Relaxed structures: Fm-3m Li2O(111) on P3221 SiO2(10-10)

6 cells of Li2O(111) on 2 of SiO2(10-10), with [1-21] along [0001]; the film is strained by +0.7% and −3.7% in the plane and +0.9% along its normal. The learned potential PET-MAD placed the film on the substrate, for up to three pairs of terminations. DFT then relaxed up to 6 Å on each side of the interface, with the rest of the substrate held and the rest of the film rigid, and the same atoms of each slab alone.

The interface (84 Li, 102 O and 30 Si atoms), relaxed in r2SCAN+rVV10:
216
Lattice="0 5.3827 0 -9.748 0 0 0 0 53.76" pbc="T T F"
O -5.275 4.505 6.955
O -0.401 4.505 6.955
Si -4.905 3.753 8.206
Si -0.031 3.753 8.206
O -5.613 2.419 8.748
O -0.739 2.419 8.748
O -8.673 4.196 9.302
O -3.799 4.196 9.302
O -7.62 1.178 9.892
O -2.746 1.178 9.892
Si -6.153 1.794 10.138
Si -1.279 1.794 10.138
Si -8.588 5.38 10.414
Si -3.714 5.38 10.414
O -5.193 0.599 10.644
O -0.319 0.599 10.644
O -6.186 2.972 11.24
O -1.312 2.972 11.24
O -8.052 4.76 11.797
O -3.178 4.76 11.797
Si -7.129 3.579 12.4
Si -2.255 3.579 12.4
O -8.072 2.396 12.965
O -3.198 2.396 12.965
O -6.204 4.193 13.565
O -1.33 4.193 13.565
O -5.219 1.19 14.134
O -0.345 1.19 14.134
Si -8.616 1.794 14.36
Si -3.742 1.794 14.36
Si -6.179 0 14.66
Si -1.305 0 14.66
O -7.656 0.604 14.886
O -2.782 0.604 14.886
O -8.641 2.984 15.454
O -3.767 2.984 15.454
O -5.636 4.779 16.052
O -0.762 4.779 16.052
Si -9.575 3.588 16.62
Si -4.701 3.588 16.62
O -5.636 2.398 17.188
O -0.762 2.398 17.188
O -8.641 4.193 17.786
O -3.767 4.193 17.786
O -7.656 1.19 18.355
O -2.782 1.19 18.355
Si -6.179 1.794 18.581
Si -1.305 1.794 18.581
Si -8.616 0 18.881
Si -3.742 0 18.881
O -5.219 0.604 19.107
O -0.345 0.604 19.107
O -6.204 2.984 19.675
O -1.33 2.984 19.675
O -8.073 4.779 20.273
O -3.199 4.779 20.273
Si -7.138 3.588 20.841
Si -2.264 3.588 20.841
O -8.073 2.398 21.409
O -3.199 2.398 21.409
O -6.204 4.193 22.007
O -1.33 4.193 22.007
O -5.219 1.19 22.576
O -0.345 1.19 22.576
Si -8.616 1.794 22.802
Si -3.742 1.794 22.802
Si -6.181 0.005 23.096
Si -1.298 0.008 23.086
O -7.663 0.588 23.303
O -2.779 0.601 23.318
O -3.842 2.94 23.937
O -8.63 2.933 23.958
O -0.645 4.812 24.424
O -5.636 4.785 24.494
Si -9.674 3.525 25.047
Si -4.904 3.459 25.04
O -5.989 2.309 25.419
O -1.022 2.374 25.369
O -2.157 0.159 26.392
O -4.085 3.794 26.406
O -8.958 4 26.423
Si -1.331 1.524 26.713
Si -6.056 1.594 26.887
O -7.16 0.423 26.985
O -4.587 0.875 27.081
Si -3.477 5.082 27.205
O -9.626 1.1 27.333
Si -8.601 5.215 27.446
O -2.132 2.304 27.828
Li -3.949 2.479 27.964
O -6.064 2.645 28.084
O -3.184 4.761 28.758
Li -1.46 3.597 28.959
O -8.715 4.782 28.99
Li -7.299 3.51 29.214
Li -9.402 1.492 29.392
Li -4.843 3.831 29.412
Li -2.458 1.314 29.458
Li -6.015 1.345 29.563
O -4.312 2.149 30.336
O -7.718 2.086 30.402
O -1.109 2.357 30.37
O -6.016 4.816 30.391
Li -7.663 0.222 30.531
Li -4.527 0.394 30.938
Li -2.762 2.904 31.035
Li -9.241 3.024 30.971
Li -6.089 3.03 31.098
Li -1.082 1.992 32.211
Li -7.7 2.026 32.294
Li -4.403 2.158 32.331
Li -6.112 4.876 32.305
Li -9.336 4.897 32.572
Li -2.701 4.893 32.554
O -4.374 0.357 32.969
O -6.035 3.029 33.026
O -9.278 3.056 32.992
O -2.792 3.072 32.987
O -7.701 0.321 33.068
O -1.155 0.344 33.139
Li -6.044 1.247 33.684
Li -9.288 1.295 33.745
Li -2.76 1.311 33.706
Li -7.642 3.893 33.672
Li -4.446 3.945 33.655
Li -1.155 3.853 33.692
Li -7.659 0.372 35.027
Li -4.41 0.372 35.027
Li -1.161 0.372 35.027
Li -9.284 3.064 35.027
Li -6.035 3.064 35.027
Li -2.785 3.064 35.027
O -9.284 1.264 35.694
O -6.035 1.264 35.694
O -2.785 1.264 35.694
O -7.659 3.956 35.694
O -4.41 3.956 35.694
O -1.161 3.956 35.694
Li -7.659 2.157 36.361
Li -4.41 2.157 36.361
Li -1.161 2.157 36.361
Li -9.284 4.848 36.361
Li -6.035 4.848 36.361
Li -2.785 4.848 36.361
Li -9.284 1.269 37.686
Li -6.035 1.269 37.686
Li -2.785 1.269 37.686
Li -7.659 3.961 37.686
Li -4.41 3.961 37.686
Li -1.161 3.961 37.686
O -7.659 2.162 38.353
O -4.41 2.162 38.353
O -1.161 2.162 38.353
O -9.284 4.853 38.353
O -6.035 4.853 38.353
O -2.785 4.853 38.353
Li -7.659 0.363 39.02
Li -4.41 0.363 39.02
Li -1.161 0.363 39.02
Li -9.284 3.054 39.02
Li -6.035 3.054 39.02
Li -2.785 3.054 39.02
Li -7.659 2.166 40.346
Li -4.41 2.166 40.346
Li -1.161 2.166 40.346
Li -9.284 4.858 40.346
Li -6.035 4.858 40.346
Li -2.785 4.858 40.346
O -7.659 0.367 41.013
O -4.41 0.367 41.013
O -1.161 0.367 41.013
O -9.284 3.059 41.013
O -6.035 3.059 41.013
O -2.785 3.059 41.013
Li -9.284 1.26 41.68
Li -6.035 1.26 41.68
Li -2.785 1.26 41.68
Li -7.659 3.951 41.68
Li -4.41 3.951 41.68
Li -1.161 3.951 41.68
Li -7.658 0.384 42.989
Li -4.409 0.384 42.989
Li -1.16 0.384 42.989
Li -9.283 3.075 42.989
Li -6.034 3.075 42.989
Li -2.784 3.075 42.989
O -9.279 1.276 43.641
O -6.03 1.276 43.641
O -2.781 1.276 43.641
O -7.655 3.968 43.641
O -4.405 3.968 43.641
O -1.156 3.968 43.641
Li -7.659 2.175 44.308
Li -4.41 2.175 44.308
Li -1.16 2.175 44.308
Li -9.284 4.866 44.308
Li -6.034 4.866 44.308
Li -2.785 4.866 44.308
Li -9.28 1.296 45.625
Li -6.031 1.296 45.625
Li -2.782 1.296 45.625
Li -7.656 3.987 45.625
Li -4.406 3.987 45.625
Li -1.157 3.987 45.625
O -7.657 2.191 46.291
O -4.408 2.191 46.291
O -1.159 2.191 46.291
O -9.282 4.882 46.291
O -6.033 4.882 46.291
O -2.784 4.882 46.291
Li -7.658 0.406 46.932
Li -4.409 0.406 46.932
Li -1.159 0.406 46.932
Li -9.283 3.097 46.932
Li -6.033 3.097 46.932
Li -2.784 3.097 46.932

The strained slab of Fm-3m Li2O(111) alone (84 Li and 42 O atoms), relaxed in r2SCAN+rVV10:
126
Lattice="0 5.3827 0 -9.748 0 0 0 0 30.24" pbc="T T F"
Li -9.294 1.251 6.516
Li -6.044 1.251 6.516
Li -2.795 1.251 6.516
Li -7.669 3.943 6.516
Li -4.42 3.943 6.516
Li -1.17 3.943 6.516
O -7.669 2.154 7.155
O -4.42 2.154 7.155
O -1.171 2.154 7.155
O -9.294 4.845 7.155
O -6.045 4.845 7.155
O -2.795 4.845 7.155
Li -7.67 0.358 7.826
Li -4.42 0.358 7.826
Li -1.171 0.358 7.826
Li -9.294 3.05 7.826
Li -6.045 3.05 7.826
Li -2.796 3.05 7.826
Li -7.67 2.174 9.148
Li -4.42 2.174 9.148
Li -1.171 2.174 9.148
Li -9.294 4.865 9.148
Li -6.045 4.865 9.148
Li -2.796 4.865 9.148
O -7.67 0.377 9.813
O -4.421 0.377 9.813
O -1.171 0.377 9.813
O -9.295 3.069 9.813
O -6.045 3.069 9.813
O -2.796 3.069 9.813
Li -9.295 1.272 10.478
Li -6.046 1.272 10.478
Li -2.796 1.272 10.478
Li -7.67 3.964 10.478
Li -4.421 3.964 10.478
Li -1.172 3.964 10.478
Li -7.67 0.396 11.793
Li -4.421 0.396 11.793
Li -1.172 0.396 11.793
Li -9.295 3.088 11.793
Li -6.046 3.088 11.793
Li -2.796 3.088 11.793
O -9.295 1.289 12.46
O -6.046 1.289 12.46
O -2.796 1.289 12.46
O -7.67 3.98 12.46
O -4.421 3.98 12.46
O -1.172 3.98 12.46
Li -7.67 2.181 13.127
Li -4.421 2.181 13.127
Li -1.172 2.181 13.127
Li -9.295 4.872 13.127
Li -6.046 4.872 13.127
Li -2.796 4.872 13.127
Li -9.295 1.294 14.452
Li -6.046 1.294 14.452
Li -2.796 1.294 14.452
Li -7.67 3.985 14.452
Li -4.421 3.985 14.452
Li -1.172 3.985 14.452
O -7.67 2.186 15.119
O -4.421 2.186 15.119
O -1.172 2.186 15.119
O -9.295 4.877 15.119
O -6.046 4.877 15.119
O -2.796 4.877 15.119
Li -7.67 0.387 15.786
Li -4.421 0.387 15.786
Li -1.172 0.387 15.786
Li -9.295 3.078 15.786
Li -6.046 3.078 15.786
Li -2.796 3.078 15.786
Li -7.67 2.191 17.112
Li -4.421 2.191 17.112
Li -1.172 2.191 17.112
Li -9.295 4.882 17.112
Li -6.046 4.882 17.112
Li -2.796 4.882 17.112
O -7.67 0.391 17.779
O -4.421 0.391 17.779
O -1.172 0.391 17.779
O -9.295 3.083 17.779
O -6.046 3.083 17.779
O -2.796 3.083 17.779
Li -9.295 1.284 18.446
Li -6.046 1.284 18.446
Li -2.796 1.284 18.446
Li -7.67 3.975 18.446
Li -4.421 3.975 18.446
Li -1.172 3.975 18.446
Li -7.67 0.408 19.755
Li -4.42 0.408 19.755
Li -1.171 0.408 19.755
Li -9.294 3.099 19.755
Li -6.045 3.099 19.755
Li -2.796 3.099 19.755
O -9.29 1.301 20.407
O -6.041 1.301 20.407
O -2.792 1.301 20.407
O -7.666 3.992 20.407
O -4.416 3.992 20.407
O -1.167 3.992 20.407
Li -7.67 2.199 21.074
Li -4.421 2.199 21.074
Li -1.171 2.199 21.074
Li -9.295 4.89 21.074
Li -6.045 4.89 21.074
Li -2.796 4.89 21.074
Li -9.291 1.32 22.391
Li -6.042 1.32 22.391
Li -2.793 1.32 22.391
Li -7.667 4.011 22.391
Li -4.417 4.011 22.391
Li -1.168 4.011 22.391
O -7.668 2.215 23.057
O -4.419 2.215 23.057
O -1.17 2.215 23.057
O -9.293 4.906 23.057
O -6.044 4.906 23.057
O -2.794 4.906 23.057
Li -7.669 0.43 23.698
Li -4.42 0.43 23.698
Li -1.17 0.43 23.698
Li -9.294 3.121 23.698
Li -6.044 3.121 23.698
Li -2.795 3.121 23.698

The interface (84 Li, 102 O and 30 Si atoms), relaxed in r2SCAN+rVV10:
216
Lattice="0 5.3827 0 -9.748 0 0 0 0 51.84" pbc="T T F"
O -8.764 3.945 6.571
O -3.89 3.945 6.571
O -6.995 0.761 6.809
O -2.122 0.761 6.809
Si -8.28 5.165 7.36
Si -3.406 5.165 7.36
Si -5.91 1.584 7.578
Si -1.036 1.584 7.578
O -9.342 1.032 7.666
O -4.468 1.032 7.666
O -6.19 2.802 8.522
O -1.316 2.802 8.522
O -7.778 4.863 8.924
O -2.904 4.863 8.924
Si -7.112 3.586 9.619
Si -2.238 3.586 9.619
O -8.122 2.469 10.194
O -3.248 2.469 10.194
O -6.176 4.16 10.806
O -1.302 4.16 10.806
O -5.216 1.18 11.329
O -0.342 1.18 11.329
Si -8.619 1.802 11.574
Si -3.745 1.802 11.574
Si -6.179 0 11.874
Si -1.305 0 11.874
O -7.656 0.604 12.1
O -2.782 0.604 12.1
O -8.641 2.984 12.669
O -3.767 2.984 12.669
O -5.636 4.779 13.267
O -0.762 4.779 13.267
Si -9.575 3.588 13.835
Si -4.701 3.588 13.835
O -5.636 2.398 14.403
O -0.762 2.398 14.403
O -8.641 4.193 15.001
O -3.767 4.193 15.001
O -7.656 1.19 15.57
O -2.782 1.19 15.57
Si -6.179 1.794 15.796
Si -1.305 1.794 15.796
Si -8.616 0 16.096
Si -3.742 0 16.096
O -5.219 0.604 16.321
O -0.345 0.604 16.321
O -6.204 2.984 16.89
O -1.33 2.984 16.89
O -8.073 4.779 17.488
O -3.199 4.779 17.488
Si -7.138 3.588 18.056
Si -2.264 3.588 18.056
O -8.073 2.398 18.624
O -3.199 2.398 18.624
O -6.204 4.193 19.222
O -1.33 4.193 19.222
O -5.219 1.19 19.791
O -0.345 1.19 19.791
Si -8.616 1.794 20.017
Si -3.742 1.794 20.017
Si -6.179 0 20.317
Si -1.305 0 20.317
O -7.656 0.604 20.543
O -2.782 0.604 20.543
O -8.641 2.984 21.111
O -3.767 2.984 21.111
O -5.629 4.805 21.71
O -0.751 4.769 21.705
Si -9.565 3.591 22.305
Si -4.706 3.597 22.25
O -5.67 2.374 22.675
O -0.754 2.492 23.041
O -3.773 4.146 23.434
O -8.609 4.209 23.45
O -7.703 1.22 23.86
O -2.718 1.083 23.962
Si -6.203 1.778 24.059
Si -1.325 1.784 24.378
Si -8.59 0.044 24.505
Si -3.788 5.377 24.503
O -5.312 0.53 24.557
O -0.321 0.589 24.846
O -6.192 2.992 25.128
O -1.473 2.816 25.669
O -3.364 4.659 25.898
O -7.945 4.832 25.898
O -3.795 1.907 26.286
Si -7.229 3.383 26.311
O -8.305 2.232 26.53
Si -2.906 3.183 26.495
Li -7.443 0.669 27.225
Li -0.361 2.474 27.318
Li -2.958 0.458 27.445
Li -5.064 2.059 27.53
O -6.417 3.586 27.717
O -2.858 3.557 28.082
Li -9.593 5.309 28.062
Li -4.811 4.518 28.325
Li -8.045 2.567 28.373
O -1.386 0.853 28.626
O -4.647 0.866 28.803
O -9.51 3.566 28.847
O -8.008 0.854 28.954
Li -2.973 1.818 29.134
Li -1.486 4.357 29.114
Li -9.715 1.739 29.5
Li -8.037 4.527 29.495
Li -6.279 1.236 29.553
Li -4.491 0.684 30.638
Li -1.537 0.773 30.669
Li -8.028 0.882 30.849
Li -9.646 3.557 30.753
Li -6.253 3.522 30.928
Li -3.151 3.553 30.855
O -6.347 1.734 31.428
O -3.067 1.734 31.399
O -7.927 4.422 31.427
O -1.514 4.41 31.413
O -9.624 1.737 31.466
O -4.701 4.39 31.507
Li -4.696 2.538 32.1
Li -7.993 2.645 32.108
Li -1.474 2.596 32.082
Li -9.639 5.323 32.101
Li -3.074 5.324 32.149
Li -6.297 5.354 32.105
Li -9.591 1.744 33.435
Li -6.341 1.744 33.435
Li -3.092 1.744 33.435
Li -7.966 4.436 33.435
Li -4.717 4.436 33.435
Li -1.467 4.436 33.435
O -7.966 2.637 34.102
O -4.717 2.637 34.102
O -1.467 2.637 34.102
O -9.591 5.328 34.102
O -6.341 5.328 34.102
O -3.092 5.328 34.102
Li -7.966 0.838 34.769
Li -4.717 0.838 34.769
Li -1.467 0.838 34.769
Li -9.591 3.529 34.769
Li -6.341 3.529 34.769
Li -3.092 3.529 34.769
Li -7.966 2.641 36.094
Li -4.717 2.641 36.094
Li -1.467 2.641 36.094
Li -9.591 5.333 36.094
Li -6.341 5.333 36.094
Li -3.092 5.333 36.094
O -7.966 0.842 36.761
O -4.717 0.842 36.761
O -1.467 0.842 36.761
O -9.591 3.534 36.761
O -6.341 3.534 36.761
O -3.092 3.534 36.761
Li -9.591 1.735 37.428
Li -6.341 1.735 37.428
Li -3.092 1.735 37.428
Li -7.966 4.426 37.428
Li -4.717 4.426 37.428
Li -1.467 4.426 37.428
Li -7.966 0.847 38.754
Li -4.717 0.847 38.754
Li -1.467 0.847 38.754
Li -9.591 3.539 38.754
Li -6.341 3.539 38.754
Li -3.092 3.539 38.754
O -9.591 1.74 39.421
O -6.341 1.74 39.421
O -3.092 1.74 39.421
O -7.966 4.431 39.421
O -4.717 4.431 39.421
O -1.467 4.431 39.421
Li -7.966 2.632 40.088
Li -4.717 2.632 40.088
Li -1.467 2.632 40.088
Li -9.591 5.323 40.088
Li -6.341 5.323 40.088
Li -3.092 5.323 40.088
Li -9.59 1.756 41.397
Li -6.34 1.756 41.397
Li -3.091 1.756 41.397
Li -7.965 4.447 41.397
Li -4.716 4.447 41.397
Li -1.466 4.447 41.397
O -7.961 2.649 42.049
O -4.712 2.649 42.049
O -1.463 2.649 42.049
O -9.586 5.34 42.049
O -6.337 5.34 42.049
O -3.087 5.34 42.049
Li -7.966 0.856 42.716
Li -4.716 0.856 42.716
Li -1.467 0.856 42.716
Li -9.59 3.547 42.716
Li -6.341 3.547 42.716
Li -3.092 3.547 42.716
Li -7.962 2.668 44.033
Li -4.713 2.668 44.033
Li -1.464 2.668 44.033
Li -9.587 5.359 44.033
Li -6.338 5.359 44.033
Li -3.088 5.359 44.033
O -7.964 0.872 44.699
O -4.715 0.872 44.699
O -1.465 0.872 44.699
O -9.589 3.563 44.699
O -6.339 3.563 44.699
O -3.09 3.563 44.699
Li -9.589 1.778 45.34
Li -6.34 1.778 45.34
Li -3.091 1.778 45.34
Li -7.965 4.469 45.34
Li -4.715 4.469 45.34
Li -1.466 4.469 45.34
